Relaxed structures from a DFT study of an adlayer of SiF on Co/Si-terminated CoSi2(110)

They can include metastable forms and reference structures, such as a clean host or a free molecule. Learned potentials proposed many of the starting structures, and made any amorphous part.

A slab (Co30F9Si69), relaxed in rev-vdW-DF2 with the first 54 atoms held:
108
Lattice="11.3475 0 0 -3.7825 10.6985 0 0 0 25" pbc="T T F"
Co 0 0 6
Si 6.935 0.446 6
Si 9.456 1.337 6
Co 5.043 1.783 6
Si 0.63 2.229 6
Si 3.152 3.12 6
Co -1.261 3.566 6
Si 5.674 4.012 6
Si 8.195 4.904 6
Co 3.783 5.349 6
Si -0.63 5.795 6
Si 1.891 6.687 6
Co -2.522 7.132 6
Si 4.413 7.578 6
Si 6.935 8.47 6
Co 2.522 8.915 6
Si -1.891 9.361 6
Si 0.63 10.253 6
Si 1.261 0.446 7.891
Co 8.195 0.892 7.891
Si 3.783 1.337 7.891
Si 6.304 2.229 7.891
Co 1.891 2.675 7.891
Si 8.826 3.12 7.891
Si 0 4.012 7.891
Co 6.935 4.458 7.891
Si 2.522 4.904 7.891
Si 5.043 5.795 7.891
Co 0.63 6.241 7.891
Si 7.565 6.687 7.891
Si -1.261 7.578 7.891
Co 5.674 8.024 7.891
Si 1.261 8.47 7.891
Si 3.782 9.361 7.891
Co -0.63 9.807 7.891
Si 6.304 10.253 7.891
Co 0 0 9.783
Si 6.935 0.446 9.783
Si 9.456 1.337 9.783
Co 5.043 1.783 9.783
Si 0.63 2.229 9.783
Si 3.152 3.12 9.783
Co -1.261 3.566 9.783
Si 5.674 4.012 9.783
Si 8.195 4.904 9.783
Co 3.783 5.349 9.783
Si -0.63 5.795 9.783
Si 1.891 6.687 9.783
Co -2.522 7.132 9.783
Si 4.413 7.578 9.783
Si 6.935 8.47 9.783
Co 2.522 8.915 9.783
Si -1.891 9.361 9.783
Si 0.63 10.253 9.783
Si 1.295 0.467 11.583
Si 3.755 1.31 11.586
Co 1.893 2.715 11.607
Si -0.014 4.031 11.625
Si 2.538 4.917 11.649
Co -0.61 9.767 11.628
Si 6.237 2.205 11.687
Si 8.839 3.118 11.656
Co 6.9 4.426 11.738
Si 5.009 5.787 11.726
Co 0.636 6.246 11.673
Si 7.589 6.657 11.716
Si -1.282 7.557 11.652
Si 1.298 8.46 11.662
Si 3.747 9.378 11.715
Si 6.366 10.3 11.723
Co 8.182 0.897 11.781
Co 5.692 8.05 11.789
Si 0.672 2.308 13.481
Si 3.05 3.109 13.504
Si -0.625 5.835 13.533
Si 1.865 6.622 13.527
Si -1.819 9.344 13.481
Si 0.589 10.143 13.549
Co 0.286 0.113 13.619
Si 6.772 0.552 13.583
Si 9.565 1.4 13.584
Co 4.744 1.665 13.592
Co -1.171 3.592 13.58
Si 5.582 3.878 13.572
Si 8.219 4.76 13.585
Si 4.372 7.598 13.58
Si 7.034 8.539 13.61
Co -2.473 7.153 13.747
Co 2.458 8.84 13.741
Co 3.693 5.296 13.76
Si 2.469 0.872 14.687
Si 3.899 9.781 15.218
Si 6.242 10.227 15.185
Si 0.001 4.227 15.335
Si 5.141 6.084 15.272
Si 7.475 6.298 15.264
Si 2.322 4.569 15.367
Si -1.148 7.882 15.363
Si 1.17 8.085 15.368
F 2.481 0.896 16.297
F 6.697 10.364 16.726
F 2.902 4.187 16.82
F -0.611 4.379 16.818
F 7.931 6.081 16.794
F 4.699 6.321 16.806
F 1.749 7.679 16.82
F -1.728 8.298 16.806
F 3.491 9.922 16.772

A slab (Co30F9Si69), relaxed in rev-vdW-DF2 with the first 54 atoms held:
108
Lattice="11.3475 0 0 -3.7825 10.6985 0 0 0 25" pbc="T T F"
Co 0 0 6
Si 6.935 0.446 6
Si 9.456 1.337 6
Co 5.043 1.783 6
Si 0.63 2.229 6
Si 3.152 3.12 6
Co -1.261 3.566 6
Si 5.674 4.012 6
Si 8.195 4.904 6
Co 3.783 5.349 6
Si -0.63 5.795 6
Si 1.891 6.687 6
Co -2.522 7.132 6
Si 4.413 7.578 6
Si 6.935 8.47 6
Co 2.522 8.915 6
Si -1.891 9.361 6
Si 0.63 10.253 6
Si 1.261 0.446 7.891
Co 8.195 0.892 7.891
Si 3.783 1.337 7.891
Si 6.304 2.229 7.891
Co 1.891 2.675 7.891
Si 8.826 3.12 7.891
Si 0 4.012 7.891
Co 6.935 4.458 7.891
Si 2.522 4.904 7.891
Si 5.043 5.795 7.891
Co 0.63 6.241 7.891
Si 7.565 6.687 7.891
Si -1.261 7.578 7.891
Co 5.674 8.024 7.891
Si 1.261 8.47 7.891
Si 3.782 9.361 7.891
Co -0.63 9.807 7.891
Si 6.304 10.253 7.891
Co 0 0 9.783
Si 6.935 0.446 9.783
Si 9.456 1.337 9.783
Co 5.043 1.783 9.783
Si 0.63 2.229 9.783
Si 3.152 3.12 9.783
Co -1.261 3.566 9.783
Si 5.674 4.012 9.783
Si 8.195 4.904 9.783
Co 3.783 5.349 9.783
Si -0.63 5.795 9.783
Si 1.891 6.687 9.783
Co -2.522 7.132 9.783
Si 4.413 7.578 9.783
Si 6.935 8.47 9.783
Co 2.522 8.915 9.783
Si -1.891 9.361 9.783
Si 0.63 10.253 9.783
Co 8.195 0.892 11.597
Si 6.319 2.236 11.597
Si 8.81 3.115 11.597
Co 6.934 4.458 11.598
Si 5.058 5.801 11.597
Si 7.549 6.682 11.597
Co 5.674 8.024 11.598
Si 3.797 9.368 11.597
Si 6.289 10.247 11.597
Si 1.205 0.43 11.723
Si 3.837 1.355 11.723
Si -0.057 3.997 11.723
Si 2.576 4.921 11.723
Si -1.317 7.563 11.723
Si 1.316 8.487 11.723
Co 1.889 2.676 11.863
Co 0.63 6.242 11.864
Co -0.63 9.808 11.863
Si 7.03 0.486 13.495
Si 9.359 1.299 13.495
Si 5.769 4.05 13.497
Si 8.097 4.868 13.497
Si 4.509 7.617 13.495
Si 6.837 8.434 13.497
Si 0.446 2.164 13.625
Si 3.33 3.188 13.626
Si -0.813 5.729 13.626
Si 2.073 6.756 13.625
Si -2.073 9.296 13.626
Si 0.812 10.32 13.626
Co 5.292 1.876 13.655
Co 9.83 3.473 13.658
Co 4.034 5.443 13.657
Co 8.573 7.041 13.657
Co 2.776 9.011 13.657
Co 7.313 10.608 13.655
Si 7.568 2.675 14.739
Si 6.301 6.242 14.739
Si 5.038 9.808 14.738
Si 1.382 0.491 15.188
Si 3.66 1.298 15.189
Si 0.12 4.057 15.188
Si 2.4 4.864 15.189
Si -1.142 7.622 15.189
Si 1.138 8.428 15.188
F 7.564 2.672 16.343
F 6.301 6.242 16.343
F 5.04 9.81 16.342
F 0.99 0.351 16.744
F 4.053 1.443 16.745
F -0.274 3.926 16.745
F 2.795 5 16.745
F -1.536 7.49 16.745
F 1.532 8.567 16.745

A slab (Co30F9Si69), relaxed in rev-vdW-DF2 with the first 54 atoms held:
108
Lattice="11.3475 0 0 -3.7825 10.6985 0 0 0 25" pbc="T T F"
Co 0 0 6
Si 6.935 0.446 6
Si 9.456 1.337 6
Co 5.043 1.783 6
Si 0.63 2.229 6
Si 3.152 3.12 6
Co -1.261 3.566 6
Si 5.674 4.012 6
Si 8.195 4.904 6
Co 3.783 5.349 6
Si -0.63 5.795 6
Si 1.891 6.687 6
Co -2.522 7.132 6
Si 4.413 7.578 6
Si 6.935 8.47 6
Co 2.522 8.915 6
Si -1.891 9.361 6
Si 0.63 10.253 6
Si 1.261 0.446 7.891
Co 8.195 0.892 7.891
Si 3.783 1.337 7.891
Si 6.304 2.229 7.891
Co 1.891 2.675 7.891
Si 8.826 3.12 7.891
Si 0 4.012 7.891
Co 6.935 4.458 7.891
Si 2.522 4.904 7.891
Si 5.043 5.795 7.891
Co 0.63 6.241 7.891
Si 7.565 6.687 7.891
Si -1.261 7.578 7.891
Co 5.674 8.024 7.891
Si 1.261 8.47 7.891
Si 3.782 9.361 7.891
Co -0.63 9.807 7.891
Si 6.304 10.253 7.891
Co 0 0 9.783
Si 6.935 0.446 9.783
Si 9.456 1.337 9.783
Co 5.043 1.783 9.783
Si 0.63 2.229 9.783
Si 3.152 3.12 9.783
Co -1.261 3.566 9.783
Si 5.674 4.012 9.783
Si 8.195 4.904 9.783
Co 3.783 5.349 9.783
Si -0.63 5.795 9.783
Si 1.891 6.687 9.783
Co -2.522 7.132 9.783
Si 4.413 7.578 9.783
Si 6.935 8.47 9.783
Co 2.522 8.915 9.783
Si -1.891 9.361 9.783
Si 0.63 10.253 9.783
Si 1.248 0.438 11.627
Co 1.92 2.636 11.614
Si 0.039 4.027 11.588
Si 2.483 4.888 11.588
Co 0.602 6.279 11.613
Si 1.274 8.477 11.627
Si 3.814 1.321 11.654
Si 6.276 2.206 11.715
Si 8.901 3.136 11.722
Si 4.968 5.779 11.722
Si 7.594 6.709 11.715
Si -1.292 7.595 11.654
Si 3.769 9.366 11.673
Co -0.63 9.807 11.657
Si 6.318 10.248 11.674
Co 8.206 0.919 11.765
Co 6.935 4.457 11.833
Co 5.664 7.996 11.765
Si 0.707 2.222 13.491
Si 3.097 3.018 13.52
Si -0.574 5.897 13.521
Si 1.815 6.694 13.49
Si -1.87 9.409 13.502
Si 0.61 10.205 13.5
Co 0.078 0.02 13.6
Si 6.921 0.373 13.605
Si 9.57 1.354 13.595
Co -0.971 3.7 13.625
Si 5.512 3.992 13.587
Si 8.359 4.923 13.585
Co 3.493 5.216 13.626
Si 4.299 7.561 13.595
Si 6.948 8.543 13.605
Co 2.445 8.896 13.6
Co 4.935 1.719 13.764
Co -2.413 7.197 13.764
Si 1.263 4.457 14.689
Si 6.506 2.41 15.21
Si 8.798 3.073 15.175
Si 5.073 5.842 15.176
Si 7.366 6.501 15.21
Si 1.272 0.603 15.352
Si 3.597 0.932 15.362
Si -1.073 7.982 15.362
Si 1.252 8.309 15.351
F 1.26 4.458 16.299
F 9.223 3.208 16.723
F 4.648 5.706 16.723
F 4.192 0.514 16.806
F 0.658 0.801 16.824
F 6.177 2.438 16.789
F 7.7 6.462 16.788
F 1.869 8.099 16.821
F -1.666 8.395 16.808

A slab (Co30F12Si72), relaxed in rev-vdW-DF2 with the first 54 atoms held:
114
Lattice="11.3475 0 0 -3.7825 10.6985 0 0 0 25" pbc="T T F"
Co 0 0 6
Si 6.935 0.446 6
Si 9.456 1.337 6
Co 5.043 1.783 6
Si 0.63 2.229 6
Si 3.152 3.12 6
Co -1.261 3.566 6
Si 5.674 4.012 6
Si 8.195 4.904 6
Co 3.783 5.349 6
Si -0.63 5.795 6
Si 1.891 6.687 6
Co -2.522 7.132 6
Si 4.413 7.578 6
Si 6.935 8.47 6
Co 2.522 8.915 6
Si -1.891 9.361 6
Si 0.63 10.253 6
Si 1.261 0.446 7.891
Co 8.195 0.892 7.891
Si 3.783 1.337 7.891
Si 6.304 2.229 7.891
Co 1.891 2.675 7.891
Si 8.826 3.12 7.891
Si 0 4.012 7.891
Co 6.935 4.458 7.891
Si 2.522 4.904 7.891
Si 5.043 5.795 7.891
Co 0.63 6.241 7.891
Si 7.565 6.687 7.891
Si -1.261 7.578 7.891
Co 5.674 8.024 7.891
Si 1.261 8.47 7.891
Si 3.782 9.361 7.891
Co -0.63 9.807 7.891
Si 6.304 10.253 7.891
Co 0 0 9.783
Si 6.935 0.446 9.783
Si 9.456 1.337 9.783
Co 5.043 1.783 9.783
Si 0.63 2.229 9.783
Si 3.152 3.12 9.783
Co -1.261 3.566 9.783
Si 5.674 4.012 9.783
Si 8.195 4.904 9.783
Co 3.783 5.349 9.783
Si -0.63 5.795 9.783
Si 1.891 6.687 9.783
Co -2.522 7.132 9.783
Si 4.413 7.578 9.783
Si 6.935 8.47 9.783
Co 2.522 8.915 9.783
Si -1.891 9.361 9.783
Si 0.63 10.253 9.783
Si 1.241 0.453 11.656
Co 8.195 0.892 11.707
Si 3.802 1.331 11.657
Si 6.284 2.235 11.658
Co 1.891 2.675 11.702
Si 8.846 3.115 11.658
Si -0.02 4.019 11.657
Co 6.934 4.458 11.707
Si 2.541 4.897 11.657
Si 5.023 5.801 11.658
Co 0.63 6.241 11.702
Si 7.585 6.681 11.658
Si -1.281 7.585 11.657
Co 5.673 8.024 11.707
Si 1.28 8.463 11.656
Si 3.762 9.367 11.658
Co -0.631 9.807 11.702
Si 6.324 10.247 11.658
Si 6.912 0.487 13.526
Si 9.479 1.297 13.525
Si 0.612 2.272 13.523
Si 3.171 3.078 13.523
Si 5.652 4.054 13.527
Si 8.218 4.863 13.526
Si -0.649 5.839 13.524
Si 1.91 6.644 13.523
Si 4.39 7.62 13.527
Si 6.957 8.429 13.525
Si -1.91 9.405 13.523
Si 0.65 10.211 13.522
Co 0.003 0.002 13.707
Co 5.04 1.782 13.708
Co -1.257 3.569 13.708
Co 3.779 5.348 13.709
Co -2.519 7.135 13.708
Co 2.518 8.914 13.708
Si 1.355 0.81 15.285
Si 3.69 0.973 15.285
Si 6.399 2.587 15.281
Si 8.734 2.761 15.282
Si 0.094 4.377 15.286
Si 2.429 4.538 15.286
Si 5.137 6.154 15.282
Si 7.472 6.328 15.282
Si -1.168 7.943 15.286
Si 1.168 8.106 15.285
Si 3.876 9.72 15.281
Si 6.211 9.894 15.281
F 4.206 0.649 16.779
F 0.838 1.131 16.779
F 9.243 2.449 16.78
F 5.889 2.896 16.78
F 2.946 4.214 16.779
F -0.424 4.699 16.779
F 7.981 6.017 16.781
F 4.627 6.463 16.781
F 1.684 7.781 16.778
F -1.684 8.266 16.779
F 6.72 9.582 16.779
F 3.366 10.03 16.779

A slab (Co30F12Si72), relaxed in rev-vdW-DF2 with the first 54 atoms held:
114
Lattice="11.3475 0 0 -3.7825 10.6985 0 0 0 25" pbc="T T F"
Co 0 0 6
Si 6.935 0.446 6
Si 9.456 1.337 6
Co 5.043 1.783 6
Si 0.63 2.229 6
Si 3.152 3.12 6
Co -1.261 3.566 6
Si 5.674 4.012 6
Si 8.195 4.904 6
Co 3.783 5.349 6
Si -0.63 5.795 6
Si 1.891 6.687 6
Co -2.522 7.132 6
Si 4.413 7.578 6
Si 6.935 8.47 6
Co 2.522 8.915 6
Si -1.891 9.361 6
Si 0.63 10.253 6
Si 1.261 0.446 7.891
Co 8.195 0.892 7.891
Si 3.783 1.337 7.891
Si 6.304 2.229 7.891
Co 1.891 2.675 7.891
Si 8.826 3.12 7.891
Si 0 4.012 7.891
Co 6.935 4.458 7.891
Si 2.522 4.904 7.891
Si 5.043 5.795 7.891
Co 0.63 6.241 7.891
Si 7.565 6.687 7.891
Si -1.261 7.578 7.891
Co 5.674 8.024 7.891
Si 1.261 8.47 7.891
Si 3.782 9.361 7.891
Co -0.63 9.807 7.891
Si 6.304 10.253 7.891
Co 0 0 9.783
Si 6.935 0.446 9.783
Si 9.456 1.337 9.783
Co 5.043 1.783 9.783
Si 0.63 2.229 9.783
Si 3.152 3.12 9.783
Co -1.261 3.566 9.783
Si 5.674 4.012 9.783
Si 8.195 4.904 9.783
Co 3.783 5.349 9.783
Si -0.63 5.795 9.783
Si 1.891 6.687 9.783
Co -2.522 7.132 9.783
Si 4.413 7.578 9.783
Si 6.935 8.47 9.783
Co 2.522 8.915 9.783
Si -1.891 9.361 9.783
Si 0.63 10.253 9.783
Si 1.241 0.452 11.658
Co 8.195 0.892 11.702
Si 3.803 1.331 11.658
Si 6.285 2.236 11.656
Co 1.891 2.675 11.705
Si 8.845 3.114 11.656
Si -0.02 4.018 11.658
Co 6.934 4.458 11.702
Si 2.542 4.897 11.658
Si 5.024 5.802 11.656
Co 0.63 6.241 11.705
Si 7.584 6.68 11.656
Si -1.281 7.584 11.658
Co 5.674 8.024 11.702
Si 1.281 8.463 11.658
Si 3.763 9.368 11.656
Co -0.63 9.807 11.706
Si 6.323 10.246 11.656
Si 6.916 0.489 13.522
Si 9.475 1.294 13.522
Si 0.609 2.27 13.525
Si 3.173 3.08 13.525
Si 5.655 4.055 13.522
Si 8.214 4.86 13.522
Si -0.652 5.836 13.525
Si 1.913 6.646 13.525
Si 4.394 7.621 13.522
Si 6.953 8.427 13.522
Si -1.912 9.402 13.525
Si 0.652 10.212 13.525
Co 5.046 1.785 13.708
Co 10.084 3.564 13.708
Co 3.785 5.351 13.708
Co 8.823 7.13 13.708
Co 2.525 8.917 13.708
Co 7.562 10.696 13.708
Si 1.354 0.804 15.281
Si 3.689 0.98 15.282
Si 6.398 2.592 15.284
Si 8.733 2.757 15.284
Si 0.094 4.37 15.282
Si 2.429 4.546 15.282
Si 5.137 6.158 15.284
Si 7.472 6.323 15.284
Si -1.168 7.936 15.282
Si 1.168 8.111 15.282
Si 3.876 9.724 15.285
Si 6.211 9.889 15.285
F 4.204 0.664 16.777
F 0.84 1.119 16.777
F 9.253 2.429 16.776
F 5.878 2.92 16.776
F 2.944 4.229 16.777
F -0.422 4.686 16.777
F 7.992 5.995 16.776
F 4.617 6.485 16.776
F 1.682 7.795 16.777
F -1.683 8.251 16.777
F 6.732 9.561 16.776
F 3.355 10.052 16.776

A slab (Co30F12Si72), relaxed in rev-vdW-DF2 with the first 54 atoms held:
114
Lattice="11.3475 0 0 -3.7825 10.6985 0 0 0 25" pbc="T T F"
Co 0 0 6
Si 6.935 0.446 6
Si 9.456 1.337 6
Co 5.043 1.783 6
Si 0.63 2.229 6
Si 3.152 3.12 6
Co -1.261 3.566 6
Si 5.674 4.012 6
Si 8.195 4.904 6
Co 3.783 5.349 6
Si -0.63 5.795 6
Si 1.891 6.687 6
Co -2.522 7.132 6
Si 4.413 7.578 6
Si 6.935 8.47 6
Co 2.522 8.915 6
Si -1.891 9.361 6
Si 0.63 10.253 6
Si 1.261 0.446 7.891
Co 8.195 0.892 7.891
Si 3.783 1.337 7.891
Si 6.304 2.229 7.891
Co 1.891 2.675 7.891
Si 8.826 3.12 7.891
Si 0 4.012 7.891
Co 6.935 4.458 7.891
Si 2.522 4.904 7.891
Si 5.043 5.795 7.891
Co 0.63 6.241 7.891
Si 7.565 6.687 7.891
Si -1.261 7.578 7.891
Co 5.674 8.024 7.891
Si 1.261 8.47 7.891
Si 3.782 9.361 7.891
Co -0.63 9.807 7.891
Si 6.304 10.253 7.891
Co 0 0 9.783
Si 6.935 0.446 9.783
Si 9.456 1.337 9.783
Co 5.043 1.783 9.783
Si 0.63 2.229 9.783
Si 3.152 3.12 9.783
Co -1.261 3.566 9.783
Si 5.674 4.012 9.783
Si 8.195 4.904 9.783
Co 3.783 5.349 9.783
Si -0.63 5.795 9.783
Si 1.891 6.687 9.783
Co -2.522 7.132 9.783
Si 4.413 7.578 9.783
Si 6.935 8.47 9.783
Co 2.522 8.915 9.783
Si -1.891 9.361 9.783
Si 0.63 10.253 9.783
Si 5.032 5.803 11.639
Si 7.579 6.669 11.63
Co 5.67 8.028 11.596
Si 3.78 9.38 11.632
Si 6.313 10.264 11.645
Si 1.225 0.434 11.695
Co 8.204 0.901 11.664
Si 3.811 1.333 11.677
Si 6.297 2.239 11.659
Co 1.874 2.663 11.741
Si 8.833 3.124 11.68
Si -0.043 4.01 11.685
Co 6.931 4.468 11.67
Si 2.541 4.894 11.67
Si -1.3 7.574 11.685
Si 1.299 8.464 11.677
Co -0.621 9.803 11.747
Co 0.62 6.241 11.771
Si 6.945 8.437 13.351
Si 6.979 0.502 13.522
Si 0.546 2.225 13.545
Si 3.213 3.083 13.539
Si 5.705 4.069 13.53
Si 1.982 6.682 13.548
Si 4.472 7.62 13.47
Si -1.944 9.353 13.536
Si 9.421 1.195 13.581
Si 8.14 4.887 13.564
Si -0.722 5.791 13.567
Si 0.712 10.216 13.561
Co 5.121 1.801 13.732
Co 3.848 5.366 13.676
Co 8.721 7.073 13.725
Co 2.659 8.97 13.702
Co 9.972 3.496 13.751
Co 7.497 10.59 13.778
Si 2.409 4.598 15.224
Si -1.118 7.814 15.211
Si 1.2 8.227 15.224
Si 1.334 0.793 15.28
Si 3.683 1.005 15.259
Si 0.074 4.31 15.253
Si 5.132 6.197 15.312
Si 4.09 9.666 15.313
Si 6.377 2.656 15.363
Si 8.699 2.723 15.381
Si 7.29 7.055 15.567
Si 6.455 9.438 15.656
F 2.868 4.339 16.746
F 4.361 6.602 16.684
F 3.433 10.218 16.687
F 4.154 0.788 16.785
F 0.942 1.256 16.772
F 9.261 2.357 16.84
F 5.764 3.101 16.786
F -0.36 4.552 16.787
F -1.499 8.124 16.752
F 1.593 8.116 16.781
F 7.89 6.311 16.885
F 6.681 10.086 17.122

A slab (Co30F12Si72), relaxed in rev-vdW-DF2 with the first 54 atoms held:
114
Lattice="11.3475 0 0 -3.7825 10.6985 0 0 0 25" pbc="T T F"
Co 0 0 6
Si 6.935 0.446 6
Si 9.456 1.337 6
Co 5.043 1.783 6
Si 0.63 2.229 6
Si 3.152 3.12 6
Co -1.261 3.566 6
Si 5.674 4.012 6
Si 8.195 4.904 6
Co 3.783 5.349 6
Si -0.63 5.795 6
Si 1.891 6.687 6
Co -2.522 7.132 6
Si 4.413 7.578 6
Si 6.935 8.47 6
Co 2.522 8.915 6
Si -1.891 9.361 6
Si 0.63 10.253 6
Si 1.261 0.446 7.891
Co 8.195 0.892 7.891
Si 3.783 1.337 7.891
Si 6.304 2.229 7.891
Co 1.891 2.675 7.891
Si 8.826 3.12 7.891
Si 0 4.012 7.891
Co 6.935 4.458 7.891
Si 2.522 4.904 7.891
Si 5.043 5.795 7.891
Co 0.63 6.241 7.891
Si 7.565 6.687 7.891
Si -1.261 7.578 7.891
Co 5.674 8.024 7.891
Si 1.261 8.47 7.891
Si 3.782 9.361 7.891
Co -0.63 9.807 7.891
Si 6.304 10.253 7.891
Co 0 0 9.783
Si 6.935 0.446 9.783
Si 9.456 1.337 9.783
Co 5.043 1.783 9.783
Si 0.63 2.229 9.783
Si 3.152 3.12 9.783
Co -1.261 3.566 9.783
Si 5.674 4.012 9.783
Si 8.195 4.904 9.783
Co 3.783 5.349 9.783
Si -0.63 5.795 9.783
Si 1.891 6.687 9.783
Co -2.522 7.132 9.783
Si 4.413 7.578 9.783
Si 6.935 8.47 9.783
Co 2.522 8.915 9.783
Si -1.891 9.361 9.783
Si 0.63 10.253 9.783
Si 1.24 0.452 11.659
Co 8.195 0.892 11.697
Si 3.804 1.332 11.66
Si 6.286 2.236 11.654
Co 1.891 2.675 11.711
Si 8.844 3.113 11.654
Si -0.021 4.018 11.66
Co 6.935 4.458 11.697
Si 2.543 4.898 11.66
Si 5.025 5.803 11.654
Co 0.631 6.241 11.711
Si 7.583 6.679 11.654
Si -1.282 7.584 11.659
Co 5.674 8.024 11.697
Si 1.282 8.464 11.66
Si 3.764 9.369 11.654
Co -0.63 9.807 11.711
Si 6.322 10.246 11.655
Si 6.921 0.492 13.52
Si 9.47 1.292 13.519
Si 0.605 2.267 13.529
Si 3.178 3.083 13.528
Si 5.66 4.058 13.519
Si 8.21 4.858 13.519
Si -0.656 5.833 13.528
Si 1.917 6.649 13.528
Si 4.399 7.625 13.52
Si 6.949 8.424 13.519
Si -1.916 9.4 13.529
Si 0.656 10.216 13.528
Co 5.055 1.791 13.709
Co 10.075 3.559 13.709
Co 3.794 5.357 13.709
Co 8.815 7.126 13.709
Co 2.533 8.924 13.709
Co 7.554 10.692 13.71
Si 1.354 0.798 15.278
Si 3.69 0.986 15.278
Si 6.397 2.599 15.29
Si 8.732 2.752 15.29
Si 0.093 4.364 15.278
Si 2.429 4.552 15.277
Si 5.137 6.164 15.29
Si 7.472 6.318 15.289
Si -1.167 7.93 15.277
Si 1.168 8.117 15.278
Si 3.877 9.729 15.29
Si 6.212 9.883 15.29
F 4.199 0.683 16.779
F 0.846 1.099 16.779
F 9.26 2.409 16.775
F 5.87 2.943 16.776
F 2.938 4.251 16.778
F -0.414 4.667 16.779
F 8 5.973 16.775
F 4.61 6.508 16.775
F 1.677 7.813 16.778
F -1.677 8.23 16.778
F 6.739 9.538 16.775
F 3.35 10.071 16.776

A slab (Co30F13Si73), relaxed in rev-vdW-DF2 with the first 54 atoms held:
116
Lattice="11.3475 0 0 -3.7825 10.6985 0 0 0 25" pbc="T T F"
Co 0 0 6
Si 6.935 0.446 6
Si 9.456 1.337 6
Co 5.043 1.783 6
Si 0.63 2.229 6
Si 3.152 3.12 6
Co -1.261 3.566 6
Si 5.674 4.012 6
Si 8.195 4.904 6
Co 3.783 5.349 6
Si -0.63 5.795 6
Si 1.891 6.687 6
Co -2.522 7.132 6
Si 4.413 7.578 6
Si 6.935 8.47 6
Co 2.522 8.915 6
Si -1.891 9.361 6
Si 0.63 10.253 6
Si 1.261 0.446 7.891
Co 8.195 0.892 7.891
Si 3.783 1.337 7.891
Si 6.304 2.229 7.891
Co 1.891 2.675 7.891
Si 8.826 3.12 7.891
Si 0 4.012 7.891
Co 6.935 4.458 7.891
Si 2.522 4.904 7.891
Si 5.043 5.795 7.891
Co 0.63 6.241 7.891
Si 7.565 6.687 7.891
Si -1.261 7.578 7.891
Co 5.674 8.024 7.891
Si 1.261 8.47 7.891
Si 3.782 9.361 7.891
Co -0.63 9.807 7.891
Si 6.304 10.253 7.891
Co 0 0 9.783
Si 6.935 0.446 9.783
Si 9.456 1.337 9.783
Co 5.043 1.783 9.783
Si 0.63 2.229 9.783
Si 3.152 3.12 9.783
Co -1.261 3.566 9.783
Si 5.674 4.012 9.783
Si 8.195 4.904 9.783
Co 3.783 5.349 9.783
Si -0.63 5.795 9.783
Si 1.891 6.687 9.783
Co -2.522 7.132 9.783
Si 4.413 7.578 9.783
Si 6.935 8.47 9.783
Co 2.522 8.915 9.783
Si -1.891 9.361 9.783
Si 0.63 10.253 9.783
Si 1.273 0.447 11.645
Si 8.82 3.134 11.646
Si -1.281 7.556 11.649
Si 3.756 9.352 11.646
Si 6.319 10.261 11.622
Co 8.193 0.886 11.709
Si 3.8 1.337 11.659
Si 6.291 2.231 11.661
Co 1.899 2.695 11.735
Si -0.03 3.998 11.663
Co 6.931 4.456 11.676
Si 2.541 4.934 11.664
Si 5.035 5.79 11.66
Si 7.568 6.675 11.652
Co 5.667 8.032 11.701
Si 1.293 8.471 11.667
Co -0.612 9.789 11.712
Co 0.625 6.238 11.754
Si 6.921 0.435 13.49
Si 9.522 1.303 13.455
Si 0.592 2.247 13.536
Si 3.201 3.153 13.52
Si 5.689 4.021 13.526
Si -0.712 5.758 13.515
Si 4.42 7.584 13.511
Si 6.953 8.555 13.452
Si -1.89 9.276 13.497
Si 8.106 4.866 13.6
Si 1.908 6.707 13.576
Si 0.619 10.275 13.564
Co 0.06 0.031 13.659
Co 5.087 1.772 13.713
Co 9.998 3.545 13.7
Co 3.811 5.4 13.713
Co 8.737 7.081 13.711
Co 2.545 8.92 13.704
Si 1.62 0.208 15.233
Si 0.079 4.243 15.245
Si 2.368 4.666 15.231
Si 0.975 8.521 15.24
Si 6.147 10.309 15.239
Si 3.525 1.523 15.265
Si 8.719 2.621 15.275
Si 7.145 7.044 15.282
Si -1.073 7.403 15.267
Si 4.014 9.41 15.267
Si 6.438 2.036 15.502
Si 5.025 6.008 15.515
Si 6.334 4.239 16.154
F 6.376 0.966 16.72
F 4.3 6.771 16.748
F 7.395 7.739 16.718
F -2.269 10.31 16.726
F 3.764 1.892 16.82
F 9.306 2.377 16.756
F -0.291 4.35 16.805
F 2.754 4.554 16.796
F -1.317 7.042 16.813
F 1.18 8.863 16.798
F 3.757 9.289 16.839
F 6.463 10.541 16.794
F 7.579 4.701 17.102
